Relaxed structures from a DFT study of the aqueous equilibrium [Hf(OH)6]²⁻ + H4SiO4 ⇌ [Hf(H3SiO4)(OH)5]²⁻ + H2O; ligand, in any protonation state: silicate

They can include metastable forms and fragments. Learned potentials proposed many of the starting structures.

A dissolved species (8 H, 1 Hf, 9 O and 1 Si atoms, charge -2, singlet), relaxed in B3LYP-D4 in a continuum of water:
19
pbc="F F F"
Hf 0.917 0.532 -0.495
O -1.192 0.359 -0.363
Si -2.03 -0.688 0.522
O -1.68 -2.228 0.045
O -3.673 -0.606 0.367
O -1.669 -0.445 2.118
O 0.948 2.626 -0.432
O 0.956 0.677 -2.586
O 2.98 0.326 -0.286
O 0.783 -1.601 -0.709
O 0.751 0.529 1.647
H -0.732 -2.226 -0.278
H -4.116 0.154 0.77
H 0.982 3.132 -1.254
H 0.999 1.544 -3.009
H 3.369 -0.358 0.274
H 1.592 -2.13 -0.678
H 1.553 0.473 2.182
H -0.739 -0.072 2.165

A dissolved species (6 H, 1 Hf, 8 O and 1 Si atoms, charge -2, singlet), relaxed in B3LYP-D4 in a continuum of water:
16
pbc="F F F"
Hf -0.487 -0.64 0.534
O -0.461 1.1 -0.801
Si 1.089 0.925 -1.242
O 1.482 -0.399 -0.392
O 1.334 0.797 -2.878
O 2.047 2.248 -0.946
O -1.008 -2.021 -0.947
O -2.541 -0.48 0.878
O 0.171 -2.178 1.763
O -0.113 0.636 2.168
H 0.869 0.07 -3.318
H 2.079 2.545 -0.026
H -1.919 -2.322 -1.06
H -2.813 0.113 1.591
H 0.622 -1.964 2.59
H -0.35 1.569 2.084

A dissolved species (8 H, 1 Hf, 9 O and 1 Si atoms, charge -2, singlet), relaxed in B3LYP-D4 in a continuum of water:
19
pbc="F F F"
Hf 0.011 -0.836 0.819
O 1.169 0.378 -0.488
Si 0.653 1.657 -1.314
O 0.116 2.815 -0.268
O 1.799 2.451 -2.199
O -0.536 1.177 -2.358
O -1.512 -1.651 2.004
O -0.674 1.048 1.564
O 1.512 -0.881 2.272
O 0.769 -2.686 0.193
O -1.326 -0.86 -0.872
H -0.261 2.343 0.529
H 2.126 2.008 -2.995
H -1.643 -2.608 1.948
H -1.477 1.086 2.101
H 2.15 -1.606 2.288
H 0.357 -3.101 -0.577
H -2.242 -1.117 -0.7
H -0.992 0.382 -1.945

A dissolved species (8 H, 1 Hf, 9 O and 1 Si atoms, charge -2, singlet), relaxed in B3LYP-D4 in a continuum of water:
19
pbc="F F F"
Hf 0.785 -0.704 -0.699
O -1.139 -0.578 0.213
Si -1.754 0.706 0.956
O -1.918 1.95 -0.118
O -0.762 1.124 2.212
O -3.281 0.527 1.56
O 0.079 -1.639 -2.431
O 1.1 -2.568 0.182
O 2.718 -0.622 -1.472
O 0.242 1.218 -1.491
O 1.501 0.349 1.052
H -1.149 1.875 -0.755
H -0.194 -1.09 -3.178
H 3.409 -0.158 -0.981
H 0.447 -2.934 0.793
H 2.166 -0.112 1.58
H 0.961 1.826 -1.708
H 0.176 0.875 1.951
H -3.386 -0.046 2.334

A dissolved species (8 H, 1 Hf, 9 O and 1 Si atoms, charge -2, singlet), relaxed in B3LYP-D4 in a continuum of water:
19
pbc="F F F"
Hf 0.328 0.012 1.126
O 0.66 0.805 -0.819
Si 0.055 0.244 -2.198
O 0.563 1.009 -3.571
O 0.548 -1.315 -2.423
O -1.594 0.362 -2.152
O 0.785 -1.849 0.176
O -0.251 -1.168 2.756
O 0.01 1.841 2.097
O 2.332 0.239 1.679
O -1.725 0.058 0.471
H -1.867 0.248 -1.192
H -0.885 2.206 2.077
H 0.202 1.891 -3.742
H 0.555 -2.68 0.613
H 0.684 -1.723 -1.519
H 2.613 1.029 2.158
H -0.66 -0.715 3.506
H -2.354 -0.491 0.957

A dissolved species (6 H, 1 Hf, 8 O and 1 Si atoms, charge -2, singlet), relaxed in B3LYP-D4 in a continuum of water:
16
pbc="F F F"
Hf -0.466 0.688 0.429
O 0.097 -1.429 0.405
Si 1.121 -1.293 -0.845
O 0.998 0.29 -1.154
O 2.698 -1.694 -0.526
O 0.739 -2.304 -2.11
O -1.963 0.396 1.854
O -1.996 0.509 -0.99
O 0.942 1.018 1.944
O -0.396 2.752 0.13
H -0.193 -2.317 -2.374
H 1.042 1.891 2.345
H -0.947 3.103 -0.582
H -1.684 0.393 2.78
H -2.922 0.63 -0.743
H 2.933 -2.633 -0.563

A dissolved species (8 H, 1 Hf, 9 O and 1 Si atoms, charge -2, singlet), relaxed in B3LYP-D4 in a continuum of water:
19
pbc="F F F"
Hf 0.332 -0.03 1.053
O 0.531 0.825 -0.887
Si -0.188 0.292 -2.222
O 0.132 1.141 -3.602
O 0.348 -1.227 -2.583
O -1.825 0.313 -1.991
O 0.586 -1.874 -0.001
O 0.241 -1.226 2.77
O -0.204 1.715 2.083
O 2.367 0.394 1.299
O -1.779 -0.158 0.638
H -2.351 0.415 1.167
H 0.506 2.2 2.524
H -0.252 2.027 -3.675
H 0.271 -2.696 0.397
H 0.494 -1.692 -1.71
H 2.772 0.203 2.155
H 0.019 -0.782 3.6
H -2 0.162 -1.014

A dissolved species (8 H, 1 Hf, 9 O and 1 Si atoms, charge -2, singlet), relaxed in B3LYP-D4 in a continuum of water:
19
pbc="F F F"
Hf 0.206 -0.095 1.168
O 0.621 0.801 -0.726
Si 0.034 0.32 -2.141
O 0.514 1.193 -3.457
O 0.573 -1.204 -2.481
O -1.619 0.373 -2.085
O 0.605 -1.904 0.096
O -0.396 -1.098 2.897
O -0.162 1.786 2.001
O 2.21 -0.038 1.766
O -1.842 -0.24 0.503
H -2.492 0.263 1.013
H -0.157 2.574 1.442
H 0.143 2.081 -3.557
H 0.225 -2.724 0.439
H 0.644 -1.683 -1.605
H 2.517 0.706 2.3
H 0.274 -1.282 3.569
H -1.897 0.174 -1.141

A dissolved species (8 H, 1 Hf, 9 O and 1 Si atoms, charge -2, singlet), relaxed in B3LYP-D4 in a continuum of water:
19
pbc="F F F"
Hf 0.1 -0.075 1.159
O -0.329 1.145 -0.524
Si -0.447 0.678 -2.058
O 1.005 0.047 -2.536
O -0.852 1.859 -3.14
O -1.67 -0.419 -2.211
O 0.559 -1.634 2.466
O 1.687 -0.775 -0.103
O 1.444 1.319 1.968
O -1.362 0.706 2.436
O -1.43 -1.3 0.275
H -0.172 2.516 -3.346
H 1.099 -2.383 2.18
H 2.195 -1.558 0.145
H 1.443 -0.349 -1.727
H 1.148 1.928 2.658
H -1.128 1.394 3.073
H -1.55 -2.194 0.621
H -1.741 -0.905 -1.336

A dissolved species (8 H, 1 Hf, 9 O and 1 Si atoms, charge -2, singlet), relaxed in B3LYP-D4 in a continuum of water:
19
pbc="F F F"
Hf 0.382 -0.129 1.049
O -0.339 1.152 -0.487
Si -0.781 0.718 -1.97
O 0.508 0.068 -2.767
O -1.266 1.945 -2.963
O -2.038 -0.352 -1.86
O 0.954 -1.78 2.203
O 1.645 -0.826 -0.545
O 1.979 1.074 1.659
O -0.791 0.807 2.514
O -1.317 -1.317 0.521
H -2.125 2.35 -2.778
H 1.829 -1.743 2.614
H 2.104 -1.667 -0.416
H 1.092 -0.363 -2.074
H 1.89 1.628 2.446
H -0.419 1.526 3.041
H -1.939 -0.853 -0.998
H -1.366 -2.238 0.811

A dissolved species (8 H, 1 Hf, 9 O and 1 Si atoms, charge -2, singlet), relaxed in B3LYP-D4 in a continuum of water:
19
pbc="F F F"
Hf 0.132 -0.132 1.115
O -0.317 1.148 -0.524
Si -0.519 0.707 -2.056
O 0.889 0.044 -2.614
O -0.944 1.912 -3.103
O -1.779 -0.354 -2.165
O 0.519 -1.782 2.345
O 1.661 -0.822 -0.232
O 1.581 1.098 1.986
O -1.29 0.772 2.362
O -1.443 -1.327 0.295
H -0.25 2.54 -3.352
H 1.348 -1.779 2.842
H 2.08 -1.671 -0.037
H 1.352 -0.374 -1.828
H 1.346 1.652 2.742
H -1.019 1.479 2.963
H -1.526 -2.252 0.564
H -1.82 -0.862 -1.304

A dissolved species (8 H, 1 Hf, 9 O and 1 Si atoms, charge -2, singlet), relaxed in B3LYP-D4 in a continuum of water:
19
pbc="F F F"
Hf -0.657 -0.706 0.7
O 0.168 -0.231 -1.213
Si 1.245 0.923 -1.508
O 2.663 0.581 -0.733
O 1.71 1.093 -3.083
O 0.622 2.374 -1.012
O -0.37 -2.763 0.443
O -2.574 -0.802 -0.13
O 1.379 -0.529 1.329
O -1.375 -0.939 2.646
O -0.854 1.421 0.998
H 2.412 0.149 0.133
H 1.064 1.474 -3.696
H 0.004 2.198 -0.241
H -1.091 -3.299 0.089
H -2.71 -0.567 -1.057
H 1.549 -0.308 2.255
H -1.432 -1.835 3.004
H -1.754 1.765 1.076

A dissolved species with 12 outer waters (32 H, 1 Hf, 21 O and 1 Si atoms, charge -2, singlet), relaxed in B3LYP-D4 in a continuum of water:
55
pbc="F F F"
Hf 0.574 0.658 0.03
O -0.646 -0.357 1.443
Si -2.262 -0.32 1.482
O -2.955 -1.137 2.713
O -2.754 1.249 1.633
O -2.817 -0.961 0.054
O 1.479 1.894 -1.425
O 2.063 1.139 1.461
O 1.764 -1.04 -0.412
O -0.832 0.062 -1.383
O -0.571 2.363 0.678
H 2.565 -1.153 0.12
H -2.012 1.844 1.296
H -0.93 0.401 -2.294
H 2.344 2.239 -1.136
H -0.644 3.053 -0.004
H 1.772 1.804 2.113
H -2.71 -2.097 2.793
H -2.201 -0.642 -0.671
O -2.104 -3.691 -0.029
H -2.421 -2.762 -0.071
H -1.128 -3.619 -0.141
O 0.668 -3.458 -0.12
H 1.228 -4.096 -0.586
H 1.072 -2.559 -0.297
O 3.014 -1.086 2.713
H 2.69 -0.254 2.279
H 2.224 -1.666 2.713
O 0.567 3.202 2.95
H 0.961 4.073 2.798
H 0.102 2.976 2.095
O 3.977 2.438 0.083
H 4.624 1.781 -0.216
H 3.33 1.923 0.643
O -0.988 0.952 -4.114
H 0.005 0.952 -4.134
H -1.24 1.882 -4.21
O -0.255 3.894 -1.911
H 0.419 3.168 -1.793
H -0.957 3.486 -2.439
O -2.046 -3.699 2.756
H -1.108 -3.419 2.852
H -2.132 -3.842 1.783
O -4.969 2.025 0.173
H -4.18 1.735 0.689
H -4.922 1.511 -0.647
O 1.726 0.869 -3.891
H 1.902 -0.079 -3.691
H 1.682 1.284 -2.984
O 0.538 -2.56 2.543
H 0.708 -3.068 1.723
H 0.113 -1.733 2.197
O 2.183 -1.733 -2.981
H 1.456 -2.334 -3.2
H 2.034 -1.491 -2.026

A dissolved species with 12 outer waters (32 H, 1 Hf, 21 O and 1 Si atoms, charge -2, singlet), relaxed in B3LYP-D4 in a continuum of water:
55
pbc="F F F"
Hf 0.833 0.494 -0.64
O -0.703 -0.522 0.411
Si -2.22 -0.004 0.593
O -3.193 -0.994 1.466
O -2.165 1.472 1.345
O -2.937 0.12 -0.889
O 2.014 1.885 -1.702
O 2.473 -0.071 0.59
O 1.366 -1.19 -1.783
O -0.697 0.958 -2.004
O 0.34 2.045 0.762
H 2.097 -1.74 -1.449
H -1.257 1.878 1.176
H -0.45 1.351 -2.855
H 2.969 1.753 -1.56
H 0.633 2.934 0.493
H 2.465 0.218 1.513
H -2.92 -1.129 2.419
H -2.246 0.482 -1.52
O -2.233 -1.23 3.963
H -1.293 -1.362 3.68
H -2.261 -0.278 4.204
O -4.063 -3.42 0.481
H -3.797 -2.559 0.882
H -5.027 -3.451 0.571
O -2.023 1.552 4.072
H -2.569 2.24 4.481
H -2.198 1.603 3.1
O 0.77 1.422 3.37
H -0.112 1.581 3.762
H 0.659 1.688 2.417
O 1.285 -0.955 -4.449
H 2.119 -1.297 -4.803
H 1.354 -1.079 -3.458
O 4.636 0.96 -0.69
H 3.899 0.576 -0.145
H 5.049 1.625 -0.12
O 1.182 1.856 -4.295
H 1.222 0.889 -4.47
H 1.548 1.928 -3.376
O 3.421 -2.479 -0.076
H 3.131 -1.591 0.272
H 4.334 -2.344 -0.37
O -0.48 -3.245 -2.078
H -1.403 -2.91 -2.041
H 0.103 -2.459 -1.955
O 0.314 -1.299 2.887
H 0.005 -1.151 1.963
H 0.58 -0.389 3.159
O -3.191 -2.452 -2.001
H -3.151 -1.516 -1.704
H -3.546 -2.916 -1.209
O 1.414 4.338 -0.786
H 1.691 3.462 -1.176
H 2.229 4.721 -0.429
